Relaxed point defects in Cu2HgGeS4 (Pmn21)

Each is one defect in a periodic cell, named by the atoms that it adds and removes. Nearby atoms may have rearranged, and its site needn't be the most stable one. Unless it was free, the lattice is the bulk crystal's, which may come from another functional.

Cu in place of one S atom (Cu17Ge8Hg8S31, charge +1), loosely relaxed in r2SCAN:
64
Lattice="7.7042 6.544 -6.3155 7.7042 -6.544 -6.3155 -7.7042 6.544 -6.3155" pbc="T T T"
Cu 5.753 5.475 -15.676
Ge 3.904 8.659 -15.742
S 3.851 4.298 -15.186
S 5.739 7.647 -14.966
S 7.704 4.633 -14.816
Cu 5.831 7.726 -12.668
Cu 2.152 0.884 -12.633
Cu 13.222 0.859 -12.634
Cu 5.785 1.14 -12.617
Cu 9.625 1.139 -12.62
Ge 0 4.427 -12.612
Hg 3.829 4.379 -12.621
Ge 7.704 4.451 -12.571
Cu 1.939 7.676 -12.61
Ge 0.001 10.953 -12.587
S 7.705 2.26 -12.023
S 0.002 8.769 -12.03
S 3.862 1.966 -11.691
S 11.539 1.972 -11.688
S 1.743 5.557 -11.737
S 5.944 5.577 -11.743
S 3.87 8.424 -11.671
Hg 0.006 1.857 -10.469
Cu 5.746 -1.094 -9.484
Cu 9.667 -1.095 -9.483
Hg 7.707 2.268 -9.465
Cu -1.844 5.419 -9.461
Cu 1.844 5.417 -9.46
Cu 5.773 5.41 -9.461
Hg 0.002 8.802 -9.458
Cu 1.949 -1.071 -9.369
Ge 3.802 2.115 -9.428
Ge -3.856 8.653 -9.413
Ge 3.859 8.656 -9.414
S 3.854 -2.244 -8.873
S -3.836 4.31 -8.895
S 3.837 4.31 -8.896
S 1.969 1.1 -8.65
S 7.705 -1.722 -8.562
S 5.586 1.034 -8.575
S 9.825 1.032 -8.574
S -0.001 4.446 -8.584
S -2.093 7.538 -8.575
S 2.097 7.538 -8.577
S 7.704 4.657 -8.506
S 5.685 7.574 -8.544
Cu 7.674 -4.456 -6.684
Cu 1.88 1.179 -6.353
Hg -3.784 4.252 -6.355
Hg 3.786 4.25 -6.356
Ge 0.001 4.473 -6.374
Hg 3.876 -2.16 -6.309
Cu 5.769 1.133 -6.295
S 0.004 2.31 -5.7
S -1.767 5.549 -5.452
S 1.768 5.549 -5.452
S 1.761 -0.967 -5.425
S 5.961 -0.985 -5.422
S 3.837 1.88 -5.354
S -5.927 5.45 -5.357
S 5.927 5.439 -5.349
Hg 0.005 2.464 -3.212
Cu 1.933 -1.135 -3.142
S 2.019 1.031 -2.23

Cu in place of one S atom (Cu17Ge8Hg8S31, charge -1), relaxed in r2SCAN:
64
Lattice="7.7042 6.544 -6.3155 7.7042 -6.544 -6.3155 -7.7042 6.544 -6.3155" pbc="T T T"
Cu 5.8 5.514 -15.776
Ge 3.895 8.594 -15.739
S 3.98 4.199 -15.176
S 5.726 7.652 -14.966
S 7.705 4.652 -14.828
Cu 5.813 7.72 -12.689
Cu 5.792 1.048 -12.56
Cu 9.616 1.046 -12.559
Cu 1.916 1.131 -12.622
Cu 13.494 1.132 -12.623
Hg 3.93 4.254 -12.625
Ge 7.705 4.451 -12.572
Cu 1.907 7.685 -12.622
Ge 0 10.998 -12.596
S 0.001 2.213 -12.037
S 7.705 2.255 -12.044
S 0 8.806 -12.021
S 1.778 5.507 -11.88
S 3.854 1.895 -11.679
S 11.553 1.895 -11.682
S 5.952 5.583 -11.737
S 3.845 8.411 -11.692
S 5.873 -1.007 -11.544
S 9.539 -1.007 -11.536
Cu -2.084 5.322 -9.664
Cu 2.093 5.323 -9.668
Cu 1.906 -1.031 -9.46
Hg 7.706 2.172 -9.475
Hg -0.005 3.417 -9.457
Hg 0.003 8.869 -9.473
Ge 3.81 2.049 -9.42
Cu 5.783 5.431 -9.441
Ge -3.797 8.55 -9.449
Ge 3.798 8.551 -9.45
Cu 5.67 -1.205 -9.312
Cu 9.746 -1.209 -9.305
S 3.731 -2.343 -8.865
S -3.885 4.249 -8.861
S 3.886 4.248 -8.859
S 1.977 1.107 -8.651
S 7.706 -1.927 -8.562
S 5.603 0.989 -8.565
S 9.808 0.988 -8.565
S 5.611 7.556 -8.585
S 7.703 4.592 -8.537
S -1.974 7.364 -8.546
S 1.974 7.363 -8.543
Cu 0.006 5.82 -8.417
Cu 1.889 1.178 -6.373
Ge 0.004 4.7 -6.353
Hg 3.775 -2.289 -6.314
Ge 7.704 -2.21 -6.35
Cu 5.797 1.142 -6.305
Hg -3.77 4.317 -6.29
Hg 3.772 4.316 -6.286
S -0.001 2.391 -5.823
S 5.926 -1.037 -5.564
S 1.753 -0.96 -5.422
S 3.857 1.866 -5.376
S -5.928 5.526 -5.444
S 5.929 5.526 -5.443
Hg 0.003 2.276 -3.33
Cu 1.918 -1.114 -3.127
S 2.094 1.01 -2.269

Cu in place of one S atom (Cu17Ge8Hg8S31, charge -3), loosely relaxed in r2SCAN:
64
Lattice="7.7042 6.544 -6.3155 7.7042 -6.544 -6.3155 -7.7042 6.544 -6.3155" pbc="T T T"
Cu 5.726 5.551 -15.768
Ge 3.88 8.616 -15.75
S 3.791 4.45 -15.239
S 5.73 7.709 -14.982
S 7.652 4.668 -14.854
Hg 3.938 4.177 -12.792
Cu 5.772 7.678 -12.708
Cu 9.611 1.025 -12.64
Cu 1.912 1.131 -12.644
Cu 13.485 1.128 -12.626
Ge 7.696 4.437 -12.596
Cu 1.881 7.707 -12.6
Ge -0.01 11.001 -12.617
Cu 5.853 0.963 -12.476
S -0.01 2.211 -12.05
S 7.735 2.265 -12.025
S -0.046 8.816 -12.036
S 1.788 5.501 -11.924
S 3.885 1.859 -11.713
S 11.538 1.87 -11.69
S 5.935 5.533 -11.749
S 3.835 8.396 -11.688
S 9.5 -0.986 -11.562
S 5.907 -1.112 -11.528
Cu -1.974 5.24 -9.662
Cu 2.173 5.274 -9.74
Cu 1.876 -1.099 -9.493
Hg 7.65 2.234 -9.469
Hg 0.161 3.3 -9.452
Cu 5.787 5.41 -9.465
Hg -0.239 8.862 -9.472
Ge 3.822 2.02 -9.448
Ge 3.778 8.484 -9.435
Ge -3.623 8.611 -9.377
Cu 5.617 -1.262 -9.317
Cu 9.558 -1.068 -9.337
S 3.692 -2.397 -8.868
S 3.926 4.206 -8.863
S -3.847 4.275 -8.894
S 1.975 1.049 -8.718
S 7.639 -1.944 -8.558
S 5.604 0.948 -8.586
S 9.762 1.094 -8.551
S 7.731 4.643 -8.555
S 1.972 7.346 -8.612
S 5.603 7.533 -8.585
Cu 0.195 5.58 -8.376
S -1.449 7.008 -8.358
Cu 1.855 1.117 -6.435
Hg 3.8 -2.301 -6.318
Ge 7.701 -2.209 -6.349
Cu 5.714 1.154 -6.307
Hg -3.737 4.299 -6.325
Ge 0.033 4.494 -6.341
Hg 3.72 4.25 -6.238
S -0.025 2.239 -5.732
S 5.919 -1.037 -5.552
S -5.925 5.508 -5.465
S 1.753 -0.99 -5.443
S 3.754 1.882 -5.439
S 5.925 5.52 -5.446
Hg 0.071 2.174 -3.247
Cu 1.979 -1.066 -3.145
S 2.076 1.045 -2.281

Cu in place of one S atom (Cu17Ge8Hg8S31, charge -2, atomic moments summing to 0.8 μB), loosely relaxed in r2SCAN:
64
Lattice="7.7042 6.544 -6.3155 7.7042 -6.544 -6.3155 -7.7042 6.544 -6.3155" pbc="T T T"
Cu 5.762 5.518 -15.768
Ge 3.888 8.588 -15.752
S 3.88 4.318 -15.231
S 5.731 7.672 -14.981
S 7.678 4.646 -14.84
Hg 3.924 4.215 -12.736
Cu 5.79 7.685 -12.703
Cu 9.615 1.026 -12.619
Cu 1.908 1.126 -12.633
Cu 13.49 1.131 -12.63
Ge 7.694 4.431 -12.584
Cu 1.886 7.698 -12.606
Ge -0.007 10.993 -12.61
Cu 5.83 0.982 -12.485
S -0.005 2.215 -12.043
S 7.728 2.249 -12.032
S -0.031 8.807 -12.031
S 1.786 5.502 -11.895
S 5.934 5.547 -11.752
S 3.878 1.869 -11.711
S 11.542 1.868 -11.692
S 3.843 8.392 -11.694
S 9.513 -1.01 -11.571
S 5.886 -1.089 -11.52
Cu -2.06 5.275 -9.675
Cu 2.149 5.293 -9.691
Cu 1.883 -1.083 -9.487
Hg 7.682 2.195 -9.469
Hg 0.142 3.326 -9.461
Cu 5.803 5.413 -9.466
Hg -0.123 8.855 -9.473
Ge 3.826 2.024 -9.45
Ge 3.792 8.505 -9.445
Ge -3.706 8.552 -9.439
Cu 5.629 -1.265 -9.299
Cu 9.643 -1.137 -9.337
S 3.695 -2.384 -8.861
S -3.871 4.242 -8.874
S 3.928 4.215 -8.871
S 1.989 1.064 -8.692
S 7.668 -1.95 -8.561
S 5.604 0.949 -8.585
S 9.792 1.025 -8.555
S 1.984 7.349 -8.591
S 5.615 7.534 -8.591
S 7.727 4.604 -8.549
Cu 0.073 5.653 -8.409
S -1.643 7.134 -8.419
Cu 1.856 1.119 -6.417
Ge 0.004 4.581 -6.352
Hg 3.781 -2.311 -6.314
Ge 7.702 -2.202 -6.348
Cu 5.736 1.152 -6.315
Hg -3.761 4.295 -6.305
Hg 3.767 4.287 -6.279
S -0.014 2.308 -5.781
S 5.916 -1.037 -5.563
S -5.928 5.51 -5.46
S 5.93 5.526 -5.45
S 1.749 -0.994 -5.432
S 3.782 1.879 -5.438
Hg 0.059 2.208 -3.288
Cu 1.959 -1.096 -3.131
S 2.086 1.02 -2.271

Cu in place of one Ge atom (Cu17Ge7Hg8S32, charge -3), loosely relaxed in r2SCAN:
64
Lattice="7.7042 6.544 -6.3155 7.7042 -6.544 -6.3155 -7.7042 6.544 -6.3155" pbc="T T T"
Cu 5.765 5.414 -15.775
Ge 3.855 8.63 -15.773
S 3.855 4.27 -15.199
S 5.615 7.557 -14.898
S 7.704 4.636 -14.84
Cu 1.907 1.133 -12.632
Cu 5.795 1.135 -12.62
Cu 9.617 1.133 -12.621
Cu 13.507 1.134 -12.629
Cu 0 4.436 -12.594
Hg 3.598 4.366 -12.607
Ge 7.704 4.458 -12.585
Cu 1.935 7.653 -12.616
Cu 5.797 7.657 -12.625
Ge -0.001 10.988 -12.591
S 0.003 2.226 -12.124
S 0.005 8.799 -12.074
S 7.705 2.266 -12.036
S 5.92 5.507 -11.767
S 3.859 1.892 -11.701
S 11.551 1.893 -11.701
S 1.731 5.596 -11.697
S 3.88 8.449 -11.677
Hg 0 2.269 -9.707
Cu 1.94 -1.129 -9.458
Cu 5.799 -1.139 -9.489
Cu 9.613 -1.143 -9.49
Ge 3.851 2.086 -9.458
Hg 7.705 2.217 -9.458
Cu -1.964 5.431 -9.473
Cu 1.958 5.421 -9.471
Cu 5.774 5.412 -9.488
Hg 0.001 8.787 -9.517
Ge -3.865 8.64 -9.432
Ge 3.864 8.64 -9.431
S 3.851 -2.273 -8.883
S -3.857 4.271 -8.877
S 3.859 4.269 -8.878
S 2.09 1.015 -8.584
S 5.614 0.998 -8.581
S 9.796 0.997 -8.584
S -0.002 4.636 -8.551
S 5.625 7.542 -8.6
S -2.078 7.575 -8.572
S 2.078 7.57 -8.574
S 7.706 -1.84 -8.527
S 7.703 4.632 -8.529
Hg 4.099 -2.173 -6.29
Cu 1.913 1.116 -6.312
Cu 5.781 1.11 -6.297
Hg -3.86 4.259 -6.33
Hg 3.859 4.257 -6.332
Ge -0.001 4.431 -6.323
S 0.002 2.251 -5.754
S 1.781 -1.033 -5.451
S -1.775 5.528 -5.46
S 1.775 5.527 -5.462
S 5.973 -0.95 -5.382
S 3.831 1.903 -5.363
S -5.927 5.512 -5.424
S 5.925 5.515 -5.426
Cu 1.93 -1.134 -3.171
Hg -0.003 2.482 -3.166
S 2.078 0.997 -2.286

Cu in place of one Ge atom (Cu17Ge7Hg8S32, charge -2, atomic moments summing to 0.9 μB), loosely relaxed in r2SCAN:
64
Lattice="7.7042 6.544 -6.3155 7.7042 -6.544 -6.3155 -7.7042 6.544 -6.3155" pbc="T T T"
Cu 5.761 5.415 -15.773
Ge 3.859 8.63 -15.772
S 3.85 4.272 -15.188
S 5.622 7.557 -14.899
S 7.704 4.635 -14.848
Cu 1.909 1.124 -12.637
Cu 5.789 1.136 -12.62
Cu 9.623 1.136 -12.622
Cu 13.503 1.123 -12.635
Cu 0.001 4.421 -12.609
Hg 3.608 4.375 -12.599
Ge 7.705 4.447 -12.596
Cu 1.94 7.67 -12.602
Cu 5.803 7.656 -12.623
Ge 0 10.994 -12.597
S 0.001 2.213 -12.112
S 0.004 8.811 -12.068
S 7.705 2.26 -12.034
S 5.916 5.505 -11.771
S 3.853 1.906 -11.703
S 11.557 1.907 -11.702
S 1.693 5.613 -11.697
S 3.883 8.45 -11.679
Hg 0.001 2.253 -9.687
Cu 1.943 -1.13 -9.457
Cu 5.79 -1.134 -9.491
Cu 9.62 -1.137 -9.492
Ge 3.846 2.086 -9.456
Hg 7.705 2.225 -9.458
Cu -1.945 5.416 -9.481
Cu 1.945 5.413 -9.479
Cu 5.772 5.408 -9.489
Hg 0.001 8.788 -9.513
Ge -3.863 8.64 -9.429
Ge 3.862 8.64 -9.429
S 3.855 -2.271 -8.872
S -3.851 4.271 -8.884
S 3.853 4.27 -8.884
S 2.083 1.014 -8.585
S 5.612 1.002 -8.579
S 9.798 1.001 -8.581
S 5.627 7.54 -8.606
S -2.078 7.563 -8.578
S 2.078 7.562 -8.579
S 7.704 -1.852 -8.548
S 0 4.627 -8.541
S 7.703 4.636 -8.535
Hg 4.09 -2.167 -6.283
Cu 1.906 1.115 -6.309
Cu 5.774 1.125 -6.283
Hg -3.857 4.266 -6.335
Hg 3.858 4.263 -6.336
Ge 0 4.433 -6.313
S 0.002 2.253 -5.745
S 1.788 -1.036 -5.454
S -1.774 5.53 -5.463
S 1.776 5.53 -5.463
S 6.012 -0.934 -5.383
S 3.826 1.903 -5.364
S -5.926 5.513 -5.424
S 5.925 5.513 -5.425
Cu 1.932 -1.137 -3.172
Hg -0.003 2.456 -3.164
S 2.076 0.997 -2.292

Hg in place of one S atom (Cu16Ge8Hg9S31, charge +2), relaxed in r2SCAN:
64
Lattice="7.7042 6.544 -6.3155 7.7042 -6.544 -6.3155 -7.7042 6.544 -6.3155" pbc="T T T"
Ge 3.842 8.666 -15.761
Cu 5.753 5.386 -15.732
S 3.827 4.294 -15.207
S 5.583 7.518 -14.897
S 7.704 4.648 -14.834
Cu 2.331 0.766 -12.747
Cu 13.075 0.77 -12.742
Hg 3.834 4.38 -12.659
Cu 5.787 1.152 -12.636
Cu 9.624 1.151 -12.641
Ge 7.703 4.445 -12.595
Ge 0 4.544 -12.608
Cu 1.946 7.709 -12.639
Cu 5.802 7.683 -12.608
Ge -0.001 10.948 -12.622
Hg -0.001 1.897 -12.073
S 0.002 8.771 -12.056
S 7.705 2.26 -12.049
S 3.876 1.976 -11.706
S 11.53 1.98 -11.704
S 5.94 5.548 -11.748
S 1.769 5.607 -11.74
S 3.856 8.453 -11.695
Cu 5.772 -1.094 -9.486
Cu 9.641 -1.094 -9.487
Hg 7.704 2.317 -9.509
Cu 5.762 5.413 -9.481
Cu -1.926 5.454 -9.481
Cu 1.923 5.451 -9.48
Hg 0 8.827 -9.495
Cu 1.95 -1.158 -9.417
Ge 3.862 2.123 -9.447
Ge -3.841 8.662 -9.448
Ge 3.841 8.663 -9.447
Hg 0 2.193 -9.14
S 3.878 -2.248 -8.893
S -3.842 4.305 -8.899
S 3.841 4.306 -8.9
S 2.122 0.975 -8.582
S 5.629 1.039 -8.6
S 9.779 1.038 -8.601
S -2.079 7.571 -8.591
S 2.079 7.571 -8.594
S 5.635 7.563 -8.618
S 7.706 -1.794 -8.543
S -0.002 4.649 -8.55
S 7.703 4.689 -8.529
Hg -3.779 4.263 -6.356
Hg 3.779 4.262 -6.357
Hg 3.866 -2.159 -6.346
Cu 1.905 1.138 -6.293
Cu 5.763 1.164 -6.321
Ge 0 4.483 -6.284
S 0.001 2.297 -5.706
S 1.762 -0.995 -5.43
S 5.934 -0.938 -5.424
S 3.85 1.908 -5.381
S -5.937 5.45 -5.374
S 5.935 5.45 -5.374
S -1.774 5.57 -5.441
S 1.775 5.57 -5.441
Cu 1.941 -1.131 -3.162
Hg -0.002 2.386 -3.15
S 2.068 1.02 -2.305

Hg in place of one S atom (Cu16Ge8Hg9S31, charge -2), relaxed in r2SCAN:
64
Lattice="7.7042 6.544 -6.3155 7.7042 -6.544 -6.3155 -7.7042 6.544 -6.3155" pbc="T T T"
Cu 5.728 5.458 -15.66
Ge 3.882 8.635 -15.716
S 3.849 4.267 -15.166
S 7.704 4.688 -14.815
S 5.582 7.568 -14.809
Cu 2.488 0.646 -12.72
Cu 12.916 0.644 -12.725
Cu 5.807 1.183 -12.614
Cu 9.607 1.177 -12.617
Hg 3.686 4.423 -12.611
Ge 7.703 4.478 -12.578
Cu 5.843 7.735 -12.557
Cu 1.937 7.753 -12.646
Ge 0 11.012 -12.595
Ge -0.002 4.342 -12.548
S -0.001 8.823 -12.097
S 7.708 2.308 -12.003
S 5.926 5.556 -11.757
S 3.896 1.993 -11.672
S 11.513 1.994 -11.673
S 1.741 5.689 -11.708
S 3.862 8.486 -11.696
Hg 0.003 2.138 -10.016
Hg 0 8.897 -9.556
Cu 5.728 -1.103 -9.483
Cu 9.681 -1.106 -9.48
Cu 5.758 5.412 -9.5
Ge -3.738 8.638 -9.453
Ge 3.736 8.64 -9.455
Ge 3.823 2.09 -9.4
Hg 7.704 2.306 -9.429
Cu -1.856 5.461 -9.436
Cu 1.86 5.458 -9.439
Cu 1.977 -1.087 -9.343
S 3.858 -2.276 -8.851
S -3.821 4.302 -8.931
S 3.823 4.301 -8.93
S 7.703 -1.67 -8.57
S 5.627 1.044 -8.601
S 9.782 1.045 -8.605
S 5.455 7.51 -8.63
S -1.964 7.591 -8.568
S 1.963 7.59 -8.571
S 2.123 1.024 -8.493
S 0.001 4.53 -8.495
S 7.703 4.717 -8.521
Hg 7.702 -4.992 -6.4
Hg -3.733 4.268 -6.413
Hg 3.736 4.269 -6.412
Hg 4.015 -2.118 -6.295
Cu 5.764 1.21 -6.325
Ge -0.001 4.468 -6.28
Cu 1.859 1.189 -6.241
S -0.001 2.326 -5.547
S 1.776 -0.989 -5.438
S 5.962 -0.855 -5.391
S 3.838 1.942 -5.378
S -1.775 5.586 -5.431
S 1.774 5.582 -5.429
S -5.872 5.359 -5.315
S 5.873 5.362 -5.317
Cu 1.946 -1.134 -3.18
Hg 0.001 2.42 -2.904
S 2.249 0.965 -2.311

Hg in place of one S atom (Cu16Ge8Hg9S31, charge -4), loosely relaxed in r2SCAN:
64
Lattice="7.7042 6.544 -6.3155 7.7042 -6.544 -6.3155 -7.7042 6.544 -6.3155" pbc="T T T"
Ge 3.865 8.638 -15.71
Cu 5.635 5.474 -15.621
S 3.804 4.209 -15.095
S 7.704 4.734 -14.866
S 5.581 7.598 -14.791
Cu 2.661 0.693 -12.728
Cu 12.731 0.683 -12.731
Cu 5.781 1.14 -12.632
Cu 9.634 1.138 -12.634
Ge 7.704 4.457 -12.639
Cu 5.883 7.79 -12.553
Cu 1.824 7.851 -12.632
Ge -0.002 4.257 -12.522
Hg 3.661 4.514 -12.538
S 0.001 9.104 -12.178
S 7.707 2.274 -12.095
S 5.945 5.57 -11.814
S 3.965 2.092 -11.659
S 11.445 2.096 -11.658
S 1.664 5.718 -11.72
S 3.847 8.326 -11.668
Hg 0.004 2.097 -10.053
Hg 0.001 8.951 -9.727
Cu 5.772 5.384 -9.554
Cu 5.739 -1.139 -9.482
Cu 9.673 -1.144 -9.482
Hg 7.704 2.239 -9.499
Ge 3.841 2.094 -9.395
Cu -1.837 5.443 -9.447
Cu 1.839 5.44 -9.449
Ge -3.727 8.599 -9.434
Ge 3.724 8.599 -9.437
Cu 2.07 -1.076 -9.304
S -3.818 4.294 -8.917
S 3.819 4.294 -8.917
S 3.905 -2.336 -8.78
S 7.702 4.577 -8.714
S 5.619 1.014 -8.584
S 9.79 1.013 -8.589
S 5.414 7.441 -8.61
S -1.919 7.588 -8.587
S 1.918 7.585 -8.589
S 7.705 -1.658 -8.52
S 2.126 1.052 -8.478
S 0 4.488 -8.486
Hg 7.697 -5.246 -6.391
Hg -3.729 4.117 -6.39
Hg 3.732 4.111 -6.391
Cu 5.879 1.309 -6.312
Ge 0.001 4.485 -6.258
Ge 7.704 5.034 -6.329
Hg 4.039 -2.024 -6.222
Cu 1.819 1.247 -6.241
S 1.757 -0.972 -5.495
S 0 2.354 -5.491
S 6.039 -0.825 -5.404
S -1.774 5.567 -5.43
S 1.777 5.565 -5.431
S 3.854 1.78 -5.349
S -5.507 5.403 -5.233
S 5.506 5.4 -5.234
Cu 1.932 -1.163 -3.234
Hg -0.001 2.387 -2.787
S 2.286 0.898 -2.294

Hg in place of one S atom (Cu16Ge8Hg9S31, charge +1, atomic moments summing to 0.8 μB), relaxed in r2SCAN:
64
Lattice="7.7042 6.544 -6.3155 7.7042 -6.544 -6.3155 -7.7042 6.544 -6.3155" pbc="T T T"
Ge 3.849 8.667 -15.757
Cu 5.758 5.399 -15.733
S 3.829 4.297 -15.199
S 7.704 4.651 -14.832
S 5.544 7.51 -14.845
Cu 2.35 0.761 -12.745
Cu 13.055 0.758 -12.745
Cu 5.786 1.161 -12.644
Cu 9.626 1.159 -12.648
Hg 3.781 4.406 -12.645
Ge 7.703 4.446 -12.594
Cu 1.939 7.712 -12.642
Cu 5.801 7.682 -12.571
Ge 0 10.955 -12.612
S 7.706 2.262 -12.05
S 0.002 8.78 -12.06
Hg -0.003 1.826 -11.989
S 1.738 5.61 -11.756
S 3.881 1.983 -11.701
S 11.528 1.985 -11.702
S 5.936 5.536 -11.744
S 3.853 8.453 -11.681
Cu 5.747 -1.064 -9.508
Cu 9.663 -1.066 -9.507
Hg 7.704 2.306 -9.507
Cu 5.762 5.411 -9.479
Cu -1.904 5.466 -9.493
Cu 1.902 5.462 -9.491
Hg 0 8.833 -9.506
Cu 1.946 -1.146 -9.418
Ge 3.855 2.123 -9.441
Ge -3.85 8.669 -9.44
Ge 3.848 8.669 -9.44
Hg 0 2.149 -9.226
S 3.876 -2.246 -8.884
S -3.827 4.313 -8.909
S 3.827 4.313 -8.909
S 7.704 -1.743 -8.607
S 5.631 1.055 -8.601
S 9.777 1.054 -8.603
S -2.079 7.579 -8.595
S 2.078 7.578 -8.598
S 5.64 7.563 -8.615
S 2.159 0.965 -8.529
S -0.002 4.62 -8.549
S 7.704 4.686 -8.523
Hg -3.773 4.247 -6.371
Hg 3.774 4.245 -6.371
Hg 3.92 -2.136 -6.331
Ge 7.703 -2.099 -6.343
Cu 1.904 1.137 -6.255
Cu 5.77 1.168 -6.324
Ge 0.001 4.476 -6.292
S 0 2.297 -5.691
S -1.776 5.573 -5.46
S 1.777 5.573 -5.46
S 1.766 -1.008 -5.427
S 5.964 -0.935 -5.441
S 3.852 1.907 -5.366
S -5.915 5.431 -5.379
S 5.915 5.429 -5.378
Cu 1.942 -1.133 -3.16
Hg -0.001 2.433 -3.126
S 2.062 1.02 -2.299

Hg in place of one S atom (Cu16Ge8Hg9S31, charge -1, atomic moments summing to 0.7 μB), relaxed in r2SCAN:
64
Lattice="7.7042 6.544 -6.3155 7.7042 -6.544 -6.3155 -7.7042 6.544 -6.3155" pbc="T T T"
Cu 5.741 5.435 -15.694
Ge 3.872 8.647 -15.731
S 3.835 4.286 -15.171
S 7.703 4.677 -14.819
S 5.536 7.531 -14.79
Cu 2.413 0.697 -12.738
Cu 12.992 0.695 -12.738
Cu 5.796 1.173 -12.63
Cu 9.618 1.164 -12.633
Hg 3.722 4.421 -12.614
Ge 7.704 4.463 -12.579
Cu 1.939 7.741 -12.638
Ge 0 10.991 -12.586
Cu 5.818 7.699 -12.538
Hg -0.003 1.737 -12.406
S 0.002 8.808 -12.07
S 7.708 2.284 -12.027
S 3.884 1.983 -11.684
S 11.524 1.984 -11.684
S 5.931 5.537 -11.736
S 1.729 5.654 -11.739
S 3.86 8.467 -11.671
Hg 0.001 2.077 -9.736
Cu 5.714 -1.075 -9.519
Cu 9.693 -1.077 -9.516
Hg 7.704 2.299 -9.461
Cu 5.761 5.41 -9.473
Cu -1.867 5.455 -9.465
Cu 1.868 5.452 -9.466
Hg 0 8.862 -9.516
Cu 1.963 -1.112 -9.378
Ge 3.832 2.103 -9.414
Ge -3.805 8.66 -9.434
Ge 3.804 8.66 -9.435
S 3.87 -2.257 -8.856
S -3.822 4.309 -8.921
S 3.823 4.309 -8.92
S 7.703 -1.658 -8.636
S 5.629 1.056 -8.601
S 9.779 1.056 -8.603
S 5.576 7.548 -8.616
S -2.032 7.576 -8.582
S 2.031 7.575 -8.586
S 2.168 0.986 -8.475
S 0 4.55 -8.526
S 7.704 4.703 -8.506
Hg -3.757 4.241 -6.399
Hg 3.759 4.238 -6.399
Hg 3.979 -2.12 -6.299
Ge 7.703 -2.146 -6.349
Cu 5.768 1.197 -6.32
Ge 0 4.468 -6.302
Cu 1.884 1.157 -6.223
S -0.001 2.307 -5.622
S -1.78 5.576 -5.466
S 1.78 5.572 -5.463
S 1.772 -1.004 -5.419
S 5.974 -0.891 -5.422
S 3.843 1.921 -5.354
S -5.879 5.385 -5.343
S 5.878 5.384 -5.344
Cu 1.943 -1.136 -3.155
Hg 0 2.471 -3.013
S 2.127 1.004 -2.3

Hg in place of one S atom (Cu16Ge8Hg9S31, charge -3, atomic moments summing to 0.7 μB), relaxed in r2SCAN:
64
Lattice="7.7042 6.544 -6.3155 7.7042 -6.544 -6.3155 -7.7042 6.544 -6.3155" pbc="T T T"
Ge 3.856 8.643 -15.709
Cu 5.687 5.468 -15.641
S 3.831 4.248 -15.128
S 7.704 4.715 -14.837
S 5.566 7.59 -14.805
Cu 2.597 0.688 -12.729
Cu 12.811 0.689 -12.729
Cu 5.784 1.146 -12.63
Cu 9.628 1.146 -12.631
Hg 3.673 4.487 -12.57
Ge 7.703 4.463 -12.606
Cu 5.851 7.74 -12.561
Cu 1.852 7.788 -12.629
Ge -0.001 11.318 -12.608
Ge -0.001 4.237 -12.52
S 7.705 2.282 -12.064
S 0 8.998 -12.133
S 5.937 5.558 -11.777
S 3.941 2.057 -11.662
S 11.469 2.059 -11.662
S 1.681 5.682 -11.716
S 3.844 8.386 -11.679
Hg 0.003 2.151 -10.04
Hg 0 8.928 -9.641
Cu 5.745 -1.123 -9.476
Cu 9.664 -1.124 -9.474
Hg 7.704 2.288 -9.48
Cu 5.765 5.42 -9.514
Ge 3.848 2.099 -9.393
Cu -1.854 5.453 -9.449
Cu 1.857 5.451 -9.45
Ge -3.736 8.633 -9.445
Ge 3.733 8.634 -9.447
Cu 2.018 -1.077 -9.325
S -3.825 4.305 -8.914
S 3.826 4.305 -8.915
S 3.874 -2.295 -8.813
S 5.637 1.024 -8.59
S 9.771 1.025 -8.59
S 7.703 4.651 -8.628
S 5.456 7.509 -8.621
S -1.951 7.591 -8.583
S 1.95 7.59 -8.583
S 7.704 -1.727 -8.545
S 2.139 1.046 -8.49
S 0 4.543 -8.479
Hg 7.703 -5.234 -6.389
Hg -3.72 4.181 -6.392
Hg 3.723 4.18 -6.393
Hg 4.028 -2.053 -6.254
Cu 5.85 1.246 -6.313
Ge 0 4.485 -6.268
Cu 1.852 1.195 -6.246
S 0 2.325 -5.56
S 1.765 -0.986 -5.458
S 6.023 -0.86 -5.4
S 3.858 1.843 -5.361
S -1.774 5.573 -5.423
S 1.775 5.573 -5.423
S -5.655 5.389 -5.274
S 5.655 5.39 -5.274
Cu 1.939 -1.126 -3.194
Hg -0.002 2.391 -2.914
S 2.245 0.964 -2.304
